Relaxed structures: P4132 Nb3Al2C(100) on Fm-3m TbN(100)

1 cell of Nb3Al2C(100) on 4 of TbN(100), with [001] along [011]; the film is strained by −1.8% and −1.8% in the plane and +1.4% along its normal. The learned potential PET-MAD placed the film on the substrate, for up to three pairs of terminations. DFT then relaxed up to 6 Å on each side of the interface, with the rest of the substrate held and the rest of the film rigid, and the same atoms of each slab alone.

The interface (14 Al, 7 C, 36 N, 21 Nb and 36 Tb atoms), relaxed in r2SCAN+rVV10:
114
Lattice="6.9516 0 0 0 6.9516 0 0 0 48" pbc="T T F"
N 1.733 1.734 7.394
N 5.209 1.734 7.394
Tb 0 3.474 7.36
Tb 3.476 3.474 7.36
N 1.733 5.21 7.394
N 5.209 5.21 7.394
Tb 0 6.95 7.36
Tb 3.476 6.95 7.36
Tb 1.742 1.739 9.733
Tb 5.218 1.739 9.733
N 3.47 3.474 9.716
N 6.946 3.474 9.716
Tb 1.742 5.214 9.733
Tb 5.218 5.214 9.733
N 3.47 6.95 9.716
N 6.946 6.95 9.716
Tb 0 0 12.176
Tb 3.476 0 12.176
N 1.738 1.738 12.176
N 5.214 1.738 12.176
Tb 0 3.476 12.176
Tb 3.476 3.476 12.176
N 1.738 5.214 12.176
N 5.214 5.214 12.176
N 0 0 14.634
N 3.476 0 14.634
Tb 1.738 1.738 14.634
Tb 5.214 1.738 14.634
N 0 3.476 14.634
N 3.476 3.476 14.634
Tb 1.738 5.214 14.634
Tb 5.214 5.214 14.634
Tb 0 0 17.092
Tb 3.476 0 17.092
N 1.738 1.738 17.092
N 5.214 1.738 17.092
Tb 0 3.476 17.092
Tb 3.476 3.476 17.092
N 1.738 5.214 17.092
N 5.214 5.214 17.092
N 0 0 19.549
N 3.476 0 19.549
Tb 1.738 1.738 19.549
Tb 5.214 1.738 19.549
N 0 3.476 19.549
N 3.476 3.476 19.549
Tb 1.738 5.214 19.549
Tb 5.214 5.214 19.549
Tb 0 0 22.007
Tb 3.476 0 22.007
N 1.738 1.738 22.007
N 5.214 1.738 22.007
Tb 0 3.476 22.007
Tb 3.476 3.476 22.007
N 1.738 5.214 22.007
N 5.214 5.214 22.007
Tb 5.215 1.749 24.439
Tb 1.74 5.204 24.407
Tb 5.213 5.2 24.419
N 0.027 0.002 24.495
Tb 1.745 1.746 24.461
N 0.027 3.482 24.536
N 3.453 3.489 24.52
N 3.453 6.948 24.48
N 5.21 5.183 26.736
N 5.235 1.731 26.776
Tb 3.516 6.884 26.806
Tb 6.923 3.52 26.892
Tb 6.898 6.877 26.885
N 1.785 1.751 27.014
Tb 3.524 3.57 26.997
N 1.707 5.209 27.2
Al 5.283 1.676 28.609
Nb 2.009 1.609 29.024
Nb 1.635 5.332 29.343
C 2.597 3.566 29.945
Al 4.03 6.665 29.861
Nb 6.769 0.47 30.39
Al 5.866 4.763 30.364
Nb 4.233 2.394 30.827
Nb 0.932 2.963 31.359
Al 2.275 0.411 31.584
C 6.125 1.793 31.929
Nb 3.19 4.706 31.885
Al 0.506 5.577 32.35
Nb 4.945 0.014 32.548
Nb 5.565 3.499 33.15
Al 3.022 2.145 33.36
Nb 0.344 1.194 33.732
C 4.357 5.204 33.727
Al 1.28 3.884 34.144
Nb 2.629 6.412 34.311
Nb 6.106 5.795 34.977
Al 4.754 1.381 35.151
Nb 3.824 4.057 35.55
C 0.886 0.039 35.553
Al 6.503 3.125 35.947
Nb 2.084 1.763 36.107
Nb 1.461 5.247 36.739
Al 4.019 6.605 36.929
C 2.651 3.473 37.309
Nb 6.671 0.565 37.361
Al 5.771 4.862 37.742
Nb 4.439 2.329 37.947
Nb 0.917 2.935 38.559
Al 2.293 0.402 38.691
Nb 3.237 4.688 39.003
C 6.117 1.735 39.182
Al 0.559 5.516 39.566
Nb 4.934 6.916 39.878
Nb 5.488 3.438 40.404
Al 2.953 2.25 40.508
Nb 0.418 1.047 40.648
C 4.392 5.108 40.713

The strained slab of P4132 Nb3Al2C(100) alone (14 Al, 7 C and 21 Nb atoms), relaxed in r2SCAN+rVV10:
42
Lattice="6.9516 0 0 0 6.9516 0 0 0 25.6" pbc="T T F"
Al 6.573 2.99 6.846
Nb 1.998 1.786 7.091
Nb 1.488 5.211 7.609
Al 3.967 6.728 7.696
C 2.658 3.551 8.069
Nb 6.736 0.563 8.302
Al 5.75 4.868 8.51
Nb 4.357 2.371 8.73
Al 2.292 0.405 9.535
Nb 0.944 2.957 9.462
C 6.147 1.78 9.944
Nb 3.197 4.696 9.918
Al 0.527 5.619 10.357
Nb 4.936 0.036 10.517
Nb 5.568 3.492 11.186
Al 3.043 2.138 11.346
C 4.383 5.233 11.738
Nb 0.354 1.203 11.758
Al 1.3 3.892 12.166
Nb 2.644 6.421 12.312
Nb 6.127 5.801 12.982
Al 4.774 1.388 13.156
C 0.907 0.045 13.558
Nb 3.845 4.064 13.554
Al 6.524 3.132 13.952
Nb 2.105 1.769 14.112
Nb 1.482 5.253 14.744
Al 4.04 6.611 14.934
C 2.671 3.48 15.313
Nb 6.692 0.571 15.366
Al 5.791 4.868 15.747
Nb 4.459 2.335 15.951
Nb 0.938 2.942 16.563
Al 2.314 0.408 16.696
Nb 3.258 4.694 17.008
C 6.138 1.742 17.186
Al 0.58 5.522 17.57
Nb 4.955 6.923 17.883
Nb 5.509 3.444 18.409
Al 2.973 2.256 18.513
Nb 0.439 1.053 18.653
C 4.412 5.114 18.718

The interface (14 Al, 7 C, 36 N, 21 Nb and 36 Tb atoms), relaxed in r2SCAN+rVV10:
114
Lattice="6.9516 0 0 0 6.9516 0 0 0 48" pbc="T T F"
N 1.733 1.734 7.29
N 5.209 1.734 7.29
Tb 0 3.474 7.256
Tb 3.476 3.474 7.256
N 1.733 5.21 7.29
N 5.209 5.21 7.29
Tb 0 6.95 7.256
Tb 3.476 6.95 7.256
Tb 1.742 1.739 9.629
Tb 5.218 1.739 9.629
N 3.47 3.474 9.613
N 6.946 3.474 9.613
Tb 1.742 5.214 9.629
Tb 5.218 5.214 9.629
N 3.47 6.95 9.613
N 6.946 6.95 9.613
Tb 0 0 12.072
Tb 3.476 0 12.072
N 1.738 1.738 12.072
N 5.214 1.738 12.072
Tb 0 3.476 12.072
Tb 3.476 3.476 12.072
N 1.738 5.214 12.072
N 5.214 5.214 12.072
N 0 0 14.53
N 3.476 0 14.53
Tb 1.738 1.738 14.53
Tb 5.214 1.738 14.53
N 0 3.476 14.53
N 3.476 3.476 14.53
Tb 1.738 5.214 14.53
Tb 5.214 5.214 14.53
Tb 0 0 16.988
Tb 3.476 0 16.988
N 1.738 1.738 16.988
N 5.214 1.738 16.988
Tb 0 3.476 16.988
Tb 3.476 3.476 16.988
N 1.738 5.214 16.988
N 5.214 5.214 16.988
N 0 0 19.446
N 3.476 0 19.446
Tb 1.738 1.738 19.446
Tb 5.214 1.738 19.446
N 0 3.476 19.446
N 3.476 3.476 19.446
Tb 1.738 5.214 19.446
Tb 5.214 5.214 19.446
Tb 0 0 21.903
Tb 3.476 0 21.903
N 1.738 1.738 21.903
N 5.214 1.738 21.903
Tb 0 3.476 21.903
Tb 3.476 3.476 21.903
N 1.738 5.214 21.903
N 5.214 5.214 21.903
N 3.447 0.002 24.319
Tb 1.71 1.753 24.327
Tb 5.266 1.774 24.324
Tb 5.244 5.212 24.335
N 3.452 3.494 24.358
N 6.95 3.496 24.417
Tb 1.703 5.203 24.363
N 0.012 6.949 24.417
Tb 3.533 0.053 26.561
N 5.234 1.763 26.63
Tb 3.483 3.487 26.676
Tb 6.919 0.023 26.857
N 1.792 1.676 26.942
N 1.746 5.159 26.934
N 5.098 5.299 26.851
Tb 6.857 3.451 27.046
Nb 2.254 1.17 28.935
Nb 4.819 5.705 29.038
Nb 1.819 5.325 29.058
C 6.75 5.177 29.177
Al 3.839 3.279 29.499
Al 6.837 0.982 30.049
C 3.137 6.578 30.307
Nb 6.221 3.817 30.711
Al 1.816 2.773 31.036
Nb 4.358 1.258 31.149
Nb 3.74 4.938 31.723
Al 6.231 6.239 31.984
Nb 1.965 0.158 32.21
C 4.901 3.093 32.311
Al 1.078 4.465 32.807
Nb 6.671 1.902 32.907
Nb 3.198 2.514 33.552
Al 4.522 6.936 33.729
C 1.482 1.297 34.096
Nb 5.485 4.256 34.103
Al 2.808 5.186 34.534
Nb 0.274 6.532 34.704
Nb 0.894 3.065 35.356
Al 5.316 1.708 35.514
Nb 2.631 0.782 35.92
C 6.652 4.791 35.934
Al 3.558 3.457 36.329
Nb 4.912 5.986 36.487
Nb 1.441 5.364 37.139
Al 0.086 0.946 37.325
Nb 6.11 3.617 37.737
C 3.19 6.556 37.711
Al 1.826 2.702 38.148
Nb 4.385 1.359 38.234
Nb 3.809 4.8 38.924
Al 6.289 6.17 39.176
Nb 1.983 0.179 39.362
C 4.962 3.091 39.597
Nb 6.625 1.921 40.042
Al 1.212 4.41 39.996
Nb 3.214 2.456 40.585
Al 4.398 0.018 40.806

The strained slab of P4132 Nb3Al2C(100) alone (14 Al, 7 C and 21 Nb atoms), relaxed in r2SCAN+rVV10:
42
Lattice="6.9516 0 0 0 6.9516 0 0 0 25.6" pbc="T T F"
Nb 2.421 0.909 6.939
C 6.485 4.912 6.895
Al 3.594 3.475 7.085
Nb 4.834 6.021 7.183
Nb 1.338 5.405 7.684
Al 6.9 1.014 8.01
C 3.109 6.609 8.387
Nb 6.066 3.703 8.57
Al 1.784 2.761 8.891
Nb 4.33 1.423 9.014
Nb 3.727 4.921 9.61
Al 6.242 6.261 9.836
Nb 1.957 0.213 10.224
C 4.871 3.143 10.28
Al 1.045 4.497 10.634
Nb 6.641 1.944 10.846
Nb 3.163 2.58 11.479
Al 4.508 0.042 11.625
C 1.425 1.376 12.047
Nb 5.461 4.318 12.037
Al 2.769 5.239 12.45
Nb 0.235 6.585 12.619
Nb 0.856 3.118 13.272
Al 5.277 1.761 13.43
Nb 2.592 0.835 13.835
C 6.613 4.844 13.849
Al 3.519 3.51 14.245
Nb 4.874 6.039 14.403
Nb 1.403 5.417 15.055
Al 0.047 0.999 15.241
C 3.151 6.609 15.627
Nb 6.072 3.67 15.653
Al 1.788 2.755 16.064
Nb 4.346 1.412 16.15
Nb 3.77 4.853 16.84
Al 6.25 6.223 17.092
Nb 1.945 0.232 17.278
C 4.923 3.144 17.513
Al 1.174 4.463 17.912
Nb 6.586 1.974 17.957
Nb 3.175 2.509 18.501
Al 4.36 0.071 18.721

The interface (14 Al, 7 C, 36 N, 21 Nb and 36 Tb atoms), relaxed in r2SCAN+rVV10:
114
Lattice="6.9516 0 0 0 6.9516 0 0 0 48" pbc="T T F"
Tb 0 3.474 7.43
Tb 3.476 3.474 7.43
Tb 0 6.95 7.43
Tb 3.476 6.95 7.43
N 1.733 1.734 7.464
N 5.209 1.734 7.464
N 1.733 5.21 7.464
N 5.209 5.21 7.464
Tb 1.742 1.739 9.803
Tb 5.218 1.739 9.803
N 3.47 3.474 9.786
N 6.946 3.474 9.786
Tb 1.742 5.214 9.803
Tb 5.218 5.214 9.803
N 3.47 6.95 9.786
N 6.946 6.95 9.786
Tb 0 0 12.246
Tb 3.476 0 12.246
N 1.738 1.738 12.246
N 5.214 1.738 12.246
Tb 0 3.476 12.246
Tb 3.476 3.476 12.246
N 1.738 5.214 12.246
N 5.214 5.214 12.246
N 0 0 14.704
N 3.476 0 14.704
Tb 1.738 1.738 14.704
Tb 5.214 1.738 14.704
N 0 3.476 14.704
N 3.476 3.476 14.704
Tb 1.738 5.214 14.704
Tb 5.214 5.214 14.704
Tb 0 0 17.161
Tb 3.476 0 17.161
N 1.738 1.738 17.161
N 5.214 1.738 17.161
Tb 0 3.476 17.161
Tb 3.476 3.476 17.161
N 1.738 5.214 17.161
N 5.214 5.214 17.161
N 0 0 19.619
N 3.476 0 19.619
Tb 1.738 1.738 19.619
Tb 5.214 1.738 19.619
N 0 3.476 19.619
N 3.476 3.476 19.619
Tb 1.738 5.214 19.619
Tb 5.214 5.214 19.619
Tb 0 0 22.077
Tb 3.476 0 22.077
N 1.738 1.738 22.077
N 5.214 1.738 22.077
Tb 0 3.476 22.077
Tb 3.476 3.476 22.077
N 1.738 5.214 22.077
N 5.214 5.214 22.077
N 3.476 0.016 24.525
Tb 1.75 1.729 24.503
Tb 5.209 1.743 24.544
Tb 1.735 5.236 24.493
Tb 5.226 5.221 24.488
N 0.004 0.012 24.576
N 3.482 3.485 24.557
N 6.925 3.483 24.562
N 1.706 5.165 26.832
Tb 6.941 3.512 26.88
Tb 3.431 3.605 26.937
Tb 3.552 6.851 26.908
N 1.805 1.726 27.034
N 5.236 1.765 26.979
Tb 0.029 6.89 27.027
N 5.232 5.251 27.071
Al 5.008 2.045 28.881
Nb 2.256 1.549 29.012
C 3.668 0.037 29.373
Nb 5.186 5.517 29.652
Nb 0.715 3.619 29.787
Al 6.831 0.83 30.084
Al 3.345 3.507 30.635
Nb 1.977 6.015 30.576
C 0.036 4.971 31.133
Nb 4.142 0.822 31.367
Al 1.529 1.815 31.746
Nb 5.874 3.125 31.82
Nb 6.484 6.546 32.459
Al 3.969 5.196 32.555
Nb 1.281 4.326 32.997
C 5.351 1.408 33.079
Al 2.227 0.012 33.438
Nb 3.568 2.591 33.618
Nb 0.103 1.963 34.286
Al 5.685 4.517 34.437
Nb 4.756 0.242 34.835
C 1.817 3.174 34.838
Al 0.483 6.265 35.236
Nb 3.016 4.91 35.408
Nb 2.398 1.429 36.031
Al 4.942 2.791 36.224
C 3.58 6.616 36.615
Nb 0.664 3.727 36.65
Al 6.686 1.046 37.037
Nb 5.354 5.459 37.208
Nb 1.835 6.071 37.823
Al 3.218 3.541 38.007
Nb 4.114 0.855 38.349
C 0.063 4.945 38.486
Al 1.454 1.795 38.833
Nb 5.885 3.124 38.99
Nb 6.416 6.77 39.656
Al 4.017 5.163 39.895
Nb 1.355 4.327 39.983
C 5.212 1.446 40.178
Al 2.156 6.948 40.598
Nb 3.59 2.433 40.67

The strained slab of P4132 Nb3Al2C(100) alone (14 Al, 7 C and 21 Nb atoms), relaxed in r2SCAN+rVV10:
42
Lattice="6.9516 0 0 0 6.9516 0 0 0 25.6" pbc="T T F"
Nb 2.564 1.462 6.939
Al 5.037 2.836 7.012
C 3.605 6.813 7.417
Al 6.814 0.964 7.73
Nb 0.68 3.667 7.66
Nb 5.15 5.526 7.991
Nb 1.909 6.062 8.58
Al 3.235 3.554 8.783
C 0.074 4.968 9.134
Nb 4.156 0.918 9.264
Al 1.476 1.797 9.615
Nb 5.891 3.175 9.804
Nb 6.496 6.612 10.394
Al 3.963 5.269 10.59
C 5.359 1.435 11.018
Nb 1.284 4.349 10.974
Al 2.222 0.07 11.391
Nb 3.58 2.61 11.588
Nb 0.115 1.993 12.255
Al 5.703 4.544 12.401
Nb 4.774 0.269 12.799
C 1.835 3.202 12.802
Al 0.501 6.292 13.2
Nb 3.034 4.937 13.372
Nb 2.416 1.456 13.994
Al 4.96 2.819 14.188
Nb 0.682 3.755 14.614
C 3.598 6.643 14.579
Al 6.704 1.073 15
Nb 5.372 5.487 15.172
Nb 1.853 6.098 15.786
Al 3.236 3.569 15.97
Nb 4.132 0.882 16.313
C 0.081 4.972 16.45
Al 1.472 1.822 16.796
Nb 5.904 3.152 16.954
Nb 6.434 6.798 17.62
Nb 1.373 4.354 17.946
Al 4.035 5.19 17.859
C 5.23 1.474 18.142
Al 2.174 0.024 18.562
Nb 3.608 2.461 18.634
